Relaxed point defects in BaPt4As6 (C2/c)

Each is one defect in a periodic cell, named by the atoms that it adds and removes. Nearby atoms may have rearranged, and its site needn't be the most stable one. Unless it was free, the lattice is the bulk crystal's, which may come from another functional.

One interstitial Pt atom (As48Ba8Pt33, charge +4), relaxed in r2SCAN:
89
Lattice="-8.7552 -8.3819 -0.0003 8.7552 -8.3819 0.0003 -0.1509 -8.3819 12.067" pbc="T T T"
Pt 0.068 -8.345 0.03
As -1.128 -10.46 0.633
As -6.633 -9.465 0.647
As 3.27 -6.258 0.646
As -5.614 -6.133 0.572
As -2.219 -13.644 0.661
As 2.181 -9.449 0.682
As -2.205 -5.151 0.653
As -1.149 -2.062 0.659
Pt -2.212 -8.374 1.536
As 0.946 -12.421 2.313
As 5.361 -8.238 2.297
As 1.051 -4.035 2.284
As -4.17 -7.506 2.401
Ba -0.079 -15.814 2.983
Pt -2.642 -14.3 3.022
Pt 2.525 -14.232 2.996
Ba 4.326 -11.546 3.032
Ba -4.276 -11.4 2.986
Pt -7.039 -10.143 3.03
Pt 1.725 -10.083 3.04
Pt 6.935 -10.108 3.018
Pt 2.65 -5.858 3.008
Pt -2.615 -5.75 3.04
Pt -1.477 -10.292 3.118
Ba 0.064 -7.26 3.281
As 3.347 -8.219 3.723
As -0.979 -3.991 3.736
As -1.02 -12.564 3.804
As -5.739 -8.286 3.97
As 1.093 -18.876 5.415
As -2.209 -17.855 5.372
As -3.274 -14.667 5.383
As 5.513 -14.649 5.407
As -6.55 -13.637 5.371
As 2.181 -13.646 5.395
As 1.103 -10.479 5.416
As -2.147 -9.507 5.365
Pt -0.044 -16.799 6.044
Pt -8.786 -12.612 6.035
Pt -4.396 -12.592 6.02
Pt 4.348 -12.596 6.044
Pt -4.406 -8.432 6.044
Pt 4.333 -8.419 6.028
Pt -0.033 -12.646 6.062
Pt -0.031 -8.419 6.105
As 2.134 -15.718 6.72
As -1.207 -14.756 6.691
As -2.228 -11.542 6.707
As 6.525 -11.537 6.692
As -5.571 -10.555 6.695
As 3.177 -10.549 6.693
As 2.15 -7.332 6.689
As -1.191 -6.344 6.702
As 0.932 -21.162 8.333
As -3.437 -16.99 8.324
As 5.312 -16.981 8.345
As 0.931 -12.795 8.355
Pt -2.602 -19.258 9.03
Pt 2.428 -19.25 9.04
Pt -6.984 -15.06 9.022
Pt -1.939 -15.059 9.022
Pt 6.798 -15.068 9.042
Ba -4.466 -13.478 9.023
Pt -2.609 -10.88 9.043
Pt 2.432 -10.888 9.04
Ba -0.089 -17.671 9.075
Pt 1.777 -15.071 9.066
Ba 4.291 -13.487 9.061
Ba -0.096 -9.32 9.073
As -1.096 -21.18 9.737
As -5.501 -16.996 9.676
As 3.281 -16.984 9.752
As -1.096 -12.785 9.75
As 0.959 -23.122 11.336
As 2.034 -19.872 11.389
As -3.367 -18.926 11.357
As 5.414 -18.885 11.386
As 6.409 -15.698 11.394
As -2.372 -15.599 11.37
As 1.059 -14.711 11.422
As 2.056 -11.52 11.391
Pt -0.139 -20.998 12.041
Pt 4.227 -20.897 12.041
Pt -4.618 -16.757 11.972
Pt -4.529 -20.946 12.065
Pt 4.243 -16.788 12.063
Pt 8.577 -16.765 12.051
Pt -0.127 -12.578 12.062

One interstitial Pt atom (As48Ba8Pt33, charge +1, atomic moments summing to 0.7 μB), relaxed in r2SCAN:
89
Lattice="-8.7552 -8.3819 -0.0003 8.7552 -8.3819 0.0003 -0.1509 -8.3819 12.067" pbc="T T T"
Pt 0.084 -8.374 0.002
Pt 4.371 -8.374 0.001
As -1.095 -10.436 0.618
As -6.861 -9.557 0.612
As -5.583 -6.229 0.623
As -2.176 -5.243 0.644
As -1.211 -2.078 0.634
As -2.213 -13.603 0.666
As 2.213 -9.466 0.685
As 3.26 -6.223 0.67
Pt -5.464 -8.321 2.033
As -3.102 -8.146 2.11
As 0.945 -12.368 2.316
As 5.346 -8.194 2.302
As 0.952 -4.048 2.31
Ba -0.144 -15.796 2.925
Pt -2.623 -14.247 3.014
Ba 4.352 -11.673 3.006
Ba -4.452 -11.523 3.035
Pt -1.822 -10.099 2.978
Pt 1.825 -10.106 3.022
Pt 6.882 -10.097 3.006
Pt -2.512 -5.9 2.992
Pt 2.535 -5.885 3.016
Pt 2.411 -14.225 3.063
Pt -7.18 -10.17 3.126
Ba 0.034 -7.461 3.066
As -1.078 -12.379 3.732
As 3.343 -8.202 3.72
As -1.055 -4.011 3.737
As 2.849 -16.574 4.246
As -2.24 -17.833 5.348
As -2.253 -9.444 5.346
As 5.473 -14.657 5.355
As -3.308 -14.627 5.363
As -6.619 -13.645 5.371
As 2.119 -13.599 5.411
As 1.091 -10.441 5.374
As 1.032 -18.867 5.494
Pt -0.088 -16.762 6.047
Pt -4.451 -12.572 6.042
Pt -0.082 -12.559 6.028
Pt 4.315 -12.58 6.016
Pt -0.072 -8.389 6.032
Pt 4.32 -8.386 6.01
Pt -0.078 -4.224 6.048
Pt 4.312 -16.778 6.132
As -1.235 -14.682 6.635
As -2.274 -11.494 6.695
As 6.492 -11.519 6.667
As -5.607 -10.534 6.745
As 3.162 -10.51 6.669
As 2.12 -7.324 6.683
As -1.24 -6.34 6.691
As 2.068 -15.653 6.791
As 0.91 -21.16 8.343
As -3.444 -16.952 8.291
As 0.902 -12.75 8.338
As 5.294 -16.953 8.385
Pt -2.596 -19.251 9.005
Pt -7.004 -15.056 9.026
Pt -1.907 -15.022 8.986
Ba 4.28 -13.469 9.025
Pt 2.43 -10.86 9.017
Ba -0.1 -9.296 9.005
Pt 2.417 -19.256 9.075
Ba -0.094 -17.668 9.051
Pt 1.741 -15.024 9.106
Pt 6.786 -15.04 9.053
Ba -4.469 -13.516 9.053
Pt -2.639 -10.855 9.054
As -1.111 -21.147 9.744
As -5.471 -16.967 9.706
As -1.117 -12.746 9.74
As 3.248 -16.952 9.779
As -3.282 -18.891 11.338
As -2.167 -15.648 11.324
As 0.971 -23.109 11.359
As 2.042 -19.897 11.412
As 5.357 -18.892 11.392
As 6.365 -15.651 11.389
As 2.061 -11.552 11.352
As 1.048 -14.676 11.452
Pt -4.278 -16.71 11.823
Pt 8.49 -16.76 11.992
Pt -0.147 -20.971 12.059
Pt -4.508 -20.907 12.059
Pt -4.527 -12.575 12.059
Pt -0.15 -12.573 12.054

One interstitial Pt atom (As48Ba8Pt33, charge +3, atomic moments summing to 0.7 μB), relaxed in r2SCAN:
89
Lattice="-8.7552 -8.3819 -0.0003 8.7552 -8.3819 0.0003 -0.1509 -8.3819 12.067" pbc="T T T"
Pt 0.071 -8.355 0.019
As -1.13 -10.468 0.646
As -6.632 -9.466 0.644
As 3.265 -6.259 0.644
As -5.612 -6.146 0.576
As -2.216 -13.645 0.663
As 2.186 -9.449 0.682
As -2.201 -5.161 0.66
As -1.145 -2.068 0.653
Pt -2.204 -8.37 1.528
As 0.95 -12.416 2.316
As 5.366 -8.238 2.294
As 1.05 -4.036 2.286
As -4.159 -7.529 2.397
Ba -0.074 -15.823 2.976
Pt -2.627 -14.305 3.023
Pt 2.517 -14.235 3
Ba 4.332 -11.56 3.033
Ba -4.293 -11.426 2.981
Pt -7.032 -10.145 3.023
Pt 1.747 -10.09 3.035
Pt 6.929 -10.114 3.01
Pt 2.632 -5.872 3.004
Pt -2.613 -5.763 3.047
Pt -1.525 -10.299 3.128
Ba 0.061 -7.284 3.269
As 3.354 -8.216 3.722
As -0.976 -4 3.73
As -1.022 -12.557 3.803
As -5.731 -8.287 3.967
As 1.096 -18.878 5.41
As -2.207 -17.856 5.366
As -3.271 -14.665 5.384
As 5.508 -14.647 5.414
As -6.552 -13.642 5.368
As 2.179 -13.645 5.394
As 1.105 -10.476 5.408
As -2.152 -9.501 5.372
Pt -0.039 -16.798 6.036
Pt -4.398 -12.59 6.023
Pt 4.347 -12.592 6.045
Pt 4.338 -8.416 6.027
Pt -0.033 -4.232 6.035
Pt -0.032 -12.639 6.061
Pt -4.41 -8.429 6.051
Pt -0.027 -8.416 6.1
As 2.133 -15.712 6.727
As -1.201 -14.751 6.684
As -2.228 -11.537 6.713
As 6.525 -11.533 6.696
As -5.575 -10.553 6.699
As 3.178 -10.543 6.689
As 2.154 -7.331 6.688
As -1.192 -6.347 6.707
As 0.927 -21.157 8.333
As -3.439 -16.979 8.321
As 5.31 -16.978 8.349
As 0.93 -12.789 8.357
Pt -2.605 -19.25 9.039
Pt 2.427 -19.25 9.045
Pt -6.988 -15.058 9.019
Pt -1.937 -15.052 9.019
Pt 6.8 -15.063 9.046
Ba -4.468 -13.477 9.026
Pt 2.433 -10.88 9.036
Ba -0.09 -17.668 9.067
Pt 1.777 -15.064 9.072
Ba 4.292 -13.484 9.06
Pt -2.611 -10.875 9.052
Ba -0.095 -9.317 9.068
As -1.097 -21.171 9.743
As -5.499 -16.986 9.682
As 3.275 -16.977 9.753
As -1.097 -12.774 9.751
As 0.959 -23.116 11.335
As 2.04 -19.874 11.394
As -3.372 -18.917 11.373
As 5.41 -18.885 11.396
As 6.41 -15.696 11.393
As -2.361 -15.6 11.364
As 1.051 -14.706 11.423
As 2.054 -11.517 11.386
Pt -0.135 -20.995 12.045
Pt 4.227 -20.908 12.04
Pt 8.579 -16.765 12.046
Pt -4.629 -16.744 11.97
Pt -4.528 -20.948 12.063
Pt 4.242 -16.783 12.059
Pt -0.126 -12.578 12.061

One interstitial As atom (As49Ba8Pt32, charge +1), relaxed in r2SCAN:
89
Lattice="-8.7552 -8.3819 -0.0003 8.7552 -8.3819 0.0003 -0.1509 -8.3819 12.067" pbc="T T T"
Pt -4.354 -8.357 0.009
Pt -0.032 -8.36 0.036
Pt 4.327 -8.356 0.006
Pt -0.014 -4.166 0.001
As -1.162 -1.996 0.64
As -2.208 -13.625 0.689
As -1.176 -10.423 0.681
As 2.15 -9.427 0.681
As 3.193 -6.251 0.678
As -5.561 -6.163 0.659
As -2.219 -5.203 0.679
As -5.548 -10.4 0.897
As -6.938 -8.504 1.059
As 0.959 -12.362 2.306
As -3.396 -8.157 2.344
As 5.342 -8.179 2.303
As 0.965 -4.011 2.325
Pt -2.572 -14.293 3.028
Pt 2.477 -14.231 3.031
Ba 4.339 -11.619 3.014
Pt -1.923 -10.087 3.024
Pt 1.796 -10.087 3.02
Pt 6.877 -10.064 3.007
Pt -2.567 -5.871 3.025
Pt 2.471 -5.909 3.029
Pt -6.912 -10.147 3.099
Ba -0.053 -7.463 3.055
Ba -0.093 -15.778 3.284
Ba -4.34 -11.803 3.353
As -1.048 -12.372 3.733
As 3.322 -8.189 3.728
As -1.054 -3.979 3.727
As -5.413 -8.162 3.786
As 1.067 -18.825 5.417
As -2.268 -17.825 5.37
As -3.305 -14.638 5.414
As 5.465 -14.623 5.379
As -6.647 -13.647 5.395
As 2.11 -13.627 5.381
As 1.07 -10.441 5.371
As -2.266 -9.444 5.387
Pt -0.089 -12.567 6.043
Pt 4.29 -12.564 6.016
Pt 8.666 -12.571 6.029
Pt -0.088 -8.384 6.038
Pt 4.291 -8.376 6.033
Pt -0.084 -16.773 6.11
Pt 4.31 -16.746 6.062
Pt -4.466 -12.59 6.157
As 2.102 -15.681 6.731
As -1.248 -14.694 6.722
As -2.276 -11.493 6.741
As 6.469 -11.503 6.666
As -5.619 -10.49 6.727
As 3.134 -10.499 6.667
As 2.09 -7.321 6.693
As -1.235 -6.314 6.692
As 0.885 -21.114 8.334
As -3.495 -16.929 8.336
As 0.875 -12.746 8.337
As 5.257 -16.924 8.367
Pt -2.622 -19.206 8.995
Pt -7.018 -15.012 9.022
Pt 6.741 -15.001 9.031
Ba 4.24 -13.435 9.005
Pt 2.394 -10.816 9.002
Ba -0.134 -9.245 9.047
Pt 2.378 -19.205 9.057
Ba -0.127 -17.626 9.115
Pt -1.995 -15.023 9.061
Pt 1.724 -15.021 9.069
Ba -4.511 -13.455 9.12
Pt -2.65 -10.825 9.076
As -1.14 -21.111 9.736
As -5.524 -16.933 9.753
As 3.226 -16.926 9.767
As -1.149 -12.733 9.764
As 2.03 -11.676 11.236
As 0.965 -22.99 11.326
As -3.291 -18.91 11.323
As 2.021 -19.847 11.399
As 5.371 -18.842 11.425
As -2.335 -15.651 11.41
As 6.289 -15.616 11.355
As 0.984 -14.696 11.427
Pt 8.414 -16.629 11.977
Pt 4.256 -12.639 12.046
Pt -0.176 -20.915 12.062
Pt 4.22 -20.895 12.059

One interstitial As atom (As49Ba8Pt32, charge +3), loosely relaxed in r2SCAN:
89
Lattice="-8.7552 -8.3819 -0.0003 8.7552 -8.3819 0.0003 -0.1509 -8.3819 12.067" pbc="T T T"
Pt -4.38 -12.539 0.01
Pt -0.033 -16.74 0.054
Pt -0.017 -8.332 0.093
As -5.579 -6.236 0.637
As 3.276 -6.241 0.641
As -2.359 -5.232 0.58
As -2.212 -13.626 0.67
As -1.179 -10.44 0.66
As 2.167 -9.462 0.69
As -6.587 -9.39 0.681
As -1.225 -2.031 0.663
As 0.048 -6.147 1.3
As 0.952 -12.407 2.305
As -3.383 -8.207 2.292
As 5.319 -8.201 2.302
As 0.96 -3.859 2.372
Pt 2.331 -5.959 2.947
Pt -2.586 -14.307 3.008
Pt 2.471 -14.3 2.996
Ba -4.444 -11.718 3.04
Ba 4.327 -11.728 3.022
Pt -1.929 -10.146 3.019
Pt 1.814 -10.142 3.029
Pt 6.819 -10.108 3.022
Pt -6.911 -10.026 3.031
Pt -2.463 -5.952 2.969
Ba -0.065 -15.855 3.065
Ba -0.099 -7.82 3.63
As -1.068 -12.417 3.722
As -5.389 -8.175 3.719
As 3.295 -8.217 3.711
As -1.07 -3.989 3.744
As 5.497 -14.678 5.34
As -6.681 -13.702 5.339
As 2.117 -13.658 5.341
As 1.088 -18.834 5.382
As -2.274 -17.852 5.371
As -3.312 -14.678 5.359
As 1.086 -10.506 5.445
As -2.294 -9.54 5.436
Pt -0.092 -16.795 6.04
Pt -4.489 -12.631 6.011
Pt -0.094 -12.616 6.023
Pt 4.319 -12.616 6.011
Pt -4.45 -8.418 6.023
Pt 4.287 -8.409 6.029
Pt -0.081 -4.216 6.029
Pt -0.083 -8.475 6.306
As 2.102 -15.735 6.622
As -1.259 -14.732 6.68
As -2.312 -11.591 6.705
As 6.476 -11.526 6.7
As 3.165 -10.558 6.694
As -5.616 -10.548 6.687
As 2.111 -7.346 6.756
As -1.249 -6.333 6.76
As 0.882 -21.157 8.339
As -3.492 -16.966 8.328
As 5.275 -16.967 8.333
As 0.904 -12.758 8.296
Pt 1.748 -15.069 8.922
Pt -2.648 -19.241 9.043
Pt 2.39 -19.25 9.032
Pt -1.969 -15.067 9.032
Ba -4.512 -13.5 9.021
Ba 4.266 -13.46 9.037
Pt -2.67 -10.88 9.035
Pt 2.412 -10.86 9.038
Ba -0.13 -17.682 9.063
Pt -7.04 -15.051 9.068
Pt 6.755 -15.05 9.073
Ba -0.142 -9.347 9.246
As 3.247 -16.971 9.712
As -5.519 -16.949 9.747
As -1.138 -12.777 9.706
As -1.146 -21.145 9.755
As 1.183 -14.68 11.226
As 0.965 -23.077 11.412
As 1.98 -19.863 11.375
As -3.378 -18.868 11.393
As 5.338 -18.872 11.373
As -2.379 -15.713 11.355
As 6.4 -15.681 11.417
As 2.063 -11.447 11.4
Pt 4.133 -20.903 12.028
Pt -0.167 -12.517 12.023
Pt -0.175 -20.943 12.061
Pt 4.203 -16.757 12.055
Pt -4.544 -16.747 12.051

One interstitial As atom (As49Ba8Pt32, charge -1), loosely relaxed in r2SCAN:
89
Lattice="-8.7552 -8.3819 -0.0003 8.7552 -8.3819 0.0003 -0.1509 -8.3819 12.067" pbc="T T T"
Pt 4.401 -12.544 0.009
Pt 4.407 -8.381 0.001
Pt -4.373 -8.331 0.008
Pt 0.033 -16.735 0.09
Pt -4.379 -12.523 0.149
As -1.163 -10.414 0.624
As -2.174 -13.625 0.661
As -6.553 -9.419 0.71
As 2.192 -9.436 0.653
As 3.218 -6.254 0.698
As -5.518 -6.209 0.667
As -2.181 -5.247 0.66
As -1.148 -2.05 0.682
As 0.951 -12.379 2.278
As -3.436 -8.168 2.31
As 5.328 -8.211 2.316
As 0.954 -3.999 2.305
Pt -2.615 -14.294 2.971
Pt 2.426 -14.311 2.991
Pt -6.977 -10.083 3.038
Pt -1.94 -10.077 2.96
Pt 1.803 -10.099 2.994
Pt 6.813 -10.115 3.021
Ba -0.067 -7.497 3.013
Pt -2.575 -5.907 3.012
Pt 2.439 -5.922 3.019
Ba -0.099 -15.85 3.082
Ba 4.298 -11.709 3.069
Ba -4.466 -11.633 3.088
As -1.125 -12.374 3.582
As -5.478 -8.175 3.728
As 3.297 -8.199 3.715
As -1.082 -4 3.711
As -3.359 -14.633 5.344
As 2.017 -13.636 5.345
As 1.039 -10.437 5.338
As -2.305 -9.427 5.315
As 1.019 -18.826 5.382
As -2.323 -17.85 5.372
As 5.408 -14.621 5.372
As -6.714 -13.657 5.354
Pt -0.29 -12.547 5.866
Pt -0.146 -16.774 6.029
Pt 4.267 -16.76 6.006
Pt -4.558 -12.585 6.004
Pt 8.617 -12.571 6.017
Pt -0.117 -8.387 6.023
Pt 4.251 -8.371 6.017
Pt 4.232 -12.594 6.069
As -2.443 -11.484 6.614
As 2.042 -15.742 6.69
As -1.299 -14.688 6.658
As 6.398 -11.526 6.707
As -5.662 -10.499 6.667
As 3.135 -10.487 6.702
As 2.051 -7.309 6.701
As -1.273 -6.322 6.653
As 0.106 -11.778 8.1
As 2.039 -12.991 8.17
As 0.873 -21.099 8.3
As -3.517 -16.927 8.332
As 5.303 -16.947 8.31
Pt 2.424 -19.253 9.033
Pt -2.721 -19.24 9.05
Ba -0.15 -17.689 9.046
Pt -1.991 -15.056 9.019
Pt -7.014 -14.959 9.048
Pt 6.854 -15.049 9.021
Ba -4.495 -13.446 9.039
Pt -2.683 -10.817 9.036
Pt 1.825 -15.199 9.132
Pt 2.604 -10.776 9.182
Ba -0.072 -9.027 9.236
Ba 4.485 -13.653 9.538
As -1.104 -21.093 9.739
As 3.298 -17.046 9.771
As -5.509 -16.84 9.783
As -1.245 -12.786 9.777
As 1.03 -23.041 11.429
As 2.073 -19.875 11.391
As -3.394 -18.859 11.43
As 5.416 -18.871 11.402
As -2.315 -15.685 11.39
As 6.475 -15.704 11.428
As 1.035 -14.687 11.405
As 2.095 -11.467 11.453
Pt -0.136 -20.918 12.04
Pt -0.132 -12.544 12.045
Pt -0.139 -16.741 12.058

One interstitial As atom (As49Ba8Pt32, charge +2, atomic moments summing to 0.7 μB), relaxed in r2SCAN:
89
Lattice="-8.7552 -8.3819 -0.0003 8.7552 -8.3819 0.0003 -0.1509 -8.3819 12.067" pbc="T T T"
Pt 4.367 -12.512 0.016
Pt 4.33 -8.355 0.004
Pt -0.027 -8.349 0.034
Pt -0.018 -4.16 0.002
As -1.171 -1.995 0.65
As -2.203 -13.625 0.686
As -1.164 -10.412 0.685
As 2.149 -9.42 0.684
As -5.581 -6.169 0.656
As 3.194 -6.247 0.677
As -2.216 -5.2 0.684
As -5.448 -10.46 0.902
As -6.863 -8.564 0.994
As 0.95 -12.361 2.309
As 5.33 -8.179 2.309
As -3.392 -8.146 2.338
As 0.972 -3.994 2.323
Pt -2.592 -14.282 3.026
Pt 2.454 -14.255 3.029
Ba 4.328 -11.624 3.035
Pt -1.928 -10.078 3.023
Pt 1.789 -10.083 3.022
Pt 6.866 -10.066 3.011
Pt -2.564 -5.864 3.026
Pt 2.48 -5.894 3.028
Pt -6.914 -10.101 3.074
Ba -0.049 -7.453 3.061
Ba -0.118 -15.793 3.239
Ba -4.35 -11.778 3.416
As -1.059 -12.366 3.731
As 3.313 -8.185 3.731
As -1.048 -3.972 3.728
As -5.414 -8.149 3.775
As 1.078 -18.822 5.402
As -2.272 -17.824 5.37
As -3.308 -14.64 5.419
As 5.463 -14.622 5.381
As -6.648 -13.648 5.402
As 2.104 -13.631 5.379
As 1.066 -10.442 5.372
As -2.265 -9.445 5.388
Pt -0.094 -12.569 6.038
Pt 4.287 -12.567 6.018
Pt 8.67 -12.566 6.031
Pt -0.088 -8.386 6.043
Pt 4.287 -8.377 6.034
Pt -0.083 -16.773 6.09
Pt 4.305 -16.753 6.057
Pt -4.467 -12.597 6.185
As 2.1 -15.686 6.724
As -1.245 -14.699 6.716
As -2.277 -11.497 6.747
As 6.466 -11.504 6.663
As -5.621 -10.492 6.737
As 3.13 -10.5 6.665
As 2.087 -7.323 6.699
As -1.234 -6.313 6.689
As 0.884 -21.115 8.335
As -3.493 -16.929 8.33
As 0.873 -12.751 8.33
As 5.257 -16.933 8.359
Pt -2.627 -19.21 8.992
Pt -7.033 -15.021 9.031
Pt 6.751 -15.009 9.027
Ba 4.243 -13.449 9.001
Pt 2.398 -10.826 9
Pt 2.377 -19.204 9.063
Ba -0.127 -17.624 9.104
Pt -1.993 -15.023 9.054
Pt 1.723 -15.022 9.061
Ba -4.519 -13.465 9.144
Pt -2.656 -10.83 9.078
Ba -0.135 -9.258 9.055
As -1.143 -21.112 9.732
As -5.523 -16.939 9.741
As 3.226 -16.927 9.765
As -1.15 -12.735 9.762
As 2.009 -11.656 11.238
As 0.95 -22.978 11.33
As -3.272 -18.901 11.322
As 2.02 -19.839 11.406
As 5.369 -18.846 11.425
As -2.329 -15.644 11.406
As 6.299 -15.624 11.352
As 0.983 -14.689 11.419
Pt 8.429 -16.614 12.014
Pt -0.179 -20.907 12.063
Pt -4.507 -16.737 12.064
Pt 4.263 -12.631 12.056

Ba in place of one Pt atom (As48Ba9Pt31, charge +2), loosely relaxed in r2SCAN:
88
Lattice="-8.7552 -8.3819 -0.0003 8.7552 -8.3819 0.0003 -0.1509 -8.3819 12.067" pbc="T T T"
Pt -4.383 -12.522 0.015
Pt -0.028 -4.216 0.004
Pt 4.464 -12.526 0.09
Ba 8.376 -8.91 0.327
As -2.194 -13.591 0.639
As -1.118 -10.451 0.631
As -5.498 -6.257 0.611
As 2.179 -9.44 0.657
As 3.183 -6.183 0.682
As -2.132 -5.465 0.735
As -6.264 -9.504 0.8
As -2.017 -2.902 0.831
As 1.009 -12.397 2.271
As -3.358 -8.225 2.318
As 5.338 -8.169 2.277
As 0.948 -3.968 2.323
Pt -2.542 -14.3 2.969
Pt 2.525 -14.307 2.975
Ba -4.389 -11.697 3.039
Pt -1.862 -10.114 2.988
Pt 1.842 -10.099 2.991
Ba 0.006 -7.494 2.954
Pt 2.471 -5.881 3.026
Pt 6.74 -10.164 3.051
Pt -6.919 -10.096 3.066
Pt -2.542 -5.966 3.072
Ba 4.257 -11.746 3.198
Ba -0.009 -15.699 3.457
As -1.018 -12.382 3.69
As -5.388 -8.209 3.715
As 3.333 -8.174 3.711
As -1.057 -4.052 3.773
As -3.281 -14.623 5.35
As 1.128 -10.456 5.338
As -2.239 -9.442 5.322
As 1.079 -18.815 5.409
As -2.225 -17.819 5.398
As 5.474 -14.637 5.403
As -6.605 -13.617 5.371
As 2.148 -13.64 5.368
Pt -0.039 -8.375 5.934
Pt -4.434 -16.752 6.01
Pt -8.803 -12.568 6.04
Pt -4.43 -12.559 6.044
Pt -0.054 -12.565 6.013
Pt -4.44 -8.38 6.017
Pt -0.063 -16.775 6.142
Pt 4.321 -12.576 6.085
As -1.183 -6.321 6.634
As 2.13 -15.688 6.715
As -1.238 -14.669 6.692
As -2.242 -11.486 6.669
As 6.505 -11.511 6.698
As -5.601 -10.504 6.685
As 3.158 -10.49 6.703
As 2.143 -7.296 6.674
As 0.938 -21.137 8.334
As -3.461 -16.94 8.316
As 5.27 -16.888 8.295
As 0.903 -12.712 8.337
Ba -0.087 -9.164 8.774
Pt 6.752 -14.958 8.937
Pt -2.595 -19.21 9.028
Pt 2.442 -19.233 9.043
Pt -6.961 -15.022 9.038
Pt -1.953 -15.025 9.013
Pt 1.744 -14.995 9.034
Pt -2.604 -10.802 9.002
Ba -0.079 -17.684 9.085
Ba -4.466 -13.449 9.077
Ba 4.228 -13.359 9.093
Pt 2.384 -10.782 9.067
As -1.094 -21.116 9.723
As 3.224 -16.9 9.703
As -1.117 -12.736 9.73
As -5.464 -16.926 9.763
As 5.215 -18.735 11.203
As 6.148 -15.459 11.2
As -2.295 -15.759 11.3
As 1.046 -23.088 11.372
As 2.089 -19.89 11.397
As -3.312 -18.899 11.378
As 1.024 -14.678 11.39
As 2.027 -11.441 11.415
Pt -0.11 -20.953 12.034
Pt -0.135 -16.758 12.037
Pt 4.133 -16.669 12.028
Pt -4.405 -16.767 12.056

Ba in place of one Pt atom (As48Ba9Pt31, charge +4), relaxed in r2SCAN:
88
Lattice="-8.7552 -8.3819 -0.0003 8.7552 -8.3819 0.0003 -0.1509 -8.3819 12.067" pbc="T T T"
Pt -4.29 -8.394 0.001
Pt 4.287 -8.372 0.001
Pt 0.021 -4.226 0.009
As -2.176 -13.6 0.694
As -1.162 -10.432 0.662
As 2.154 -9.446 0.684
As -5.482 -6.291 0.685
As 3.175 -6.236 0.687
As -2.208 -5.296 0.687
As -6.199 -9.681 0.822
As -1.463 -2.45 0.826
As 0.97 -12.378 2.308
As -3.379 -8.2 2.332
As 5.35 -8.188 2.314
As 0.975 -4.01 2.348
Ba -0.028 -7.459 2.942
Pt -2.574 -14.3 3.003
Pt 2.476 -14.302 2.995
Ba 4.323 -11.691 3.029
Pt -1.892 -10.11 3.01
Pt 1.826 -10.102 3.009
Pt -2.561 -5.919 3.037
Pt 2.489 -5.91 3.043
Ba -4.395 -11.705 3.065
Pt -6.947 -10.103 3.07
Pt 6.851 -10.097 3.076
Ba -0.059 -15.751 3.457
As -1.053 -12.373 3.725
As -5.422 -8.192 3.737
As 3.328 -8.2 3.73
As -1.059 -4.03 3.759
As 1.112 -10.466 5.335
As -2.267 -9.449 5.338
As 1.065 -18.822 5.411
As -2.257 -17.826 5.417
As -3.297 -14.64 5.373
As 5.463 -14.64 5.378
As -6.625 -13.623 5.376
As 2.129 -13.641 5.367
Pt -0.068 -8.363 5.896
Pt -4.451 -16.761 6.033
Pt -8.828 -12.572 6.033
Pt -4.45 -12.565 6.039
Pt -0.073 -12.573 6.035
Pt 4.304 -12.577 6.022
Pt -4.452 -8.38 6.034
Pt -0.08 -16.777 6.158
As 2.109 -7.317 6.647
As 2.117 -15.696 6.725
As -1.26 -14.679 6.733
As -2.276 -11.504 6.698
As 6.48 -11.518 6.691
As -5.609 -10.505 6.688
As 3.151 -10.503 6.694
As -1.21 -6.323 6.655
As 0.911 -21.12 8.309
As 5.278 -16.959 8.33
As -3.478 -16.946 8.339
As 0.907 -12.773 8.344
Ba -0.076 -9.41 8.575
Pt -2.636 -19.234 9.027
Pt 2.414 -19.232 9.029
Pt -7.003 -15.052 8.989
Pt 6.794 -15.04 8.996
Ba -4.473 -13.458 9.035
Ba 4.239 -13.427 8.972
Ba -0.118 -17.687 9.111
Pt -1.974 -15.045 9.058
Pt 1.746 -15.038 9.055
Pt -2.618 -10.845 9.074
Pt 2.429 -10.847 9.07
As -1.122 -21.131 9.719
As 3.23 -16.952 9.731
As -5.499 -16.957 9.755
As -1.114 -12.77 9.76
As 1.288 -22.736 11.248
As 5.971 -15.396 11.227
As 2.055 -19.857 11.379
As -3.33 -18.912 11.383
As 5.324 -18.859 11.377
As -2.303 -15.708 11.38
As 1.014 -14.716 11.4
As 2.046 -11.538 11.391
Ba 8.543 -16.77 12.043
Pt -0.161 -20.921 12.057
Pt -0.149 -16.765 12.063
Pt -4.532 -12.575 12.065
Pt 4.233 -12.583 12.059
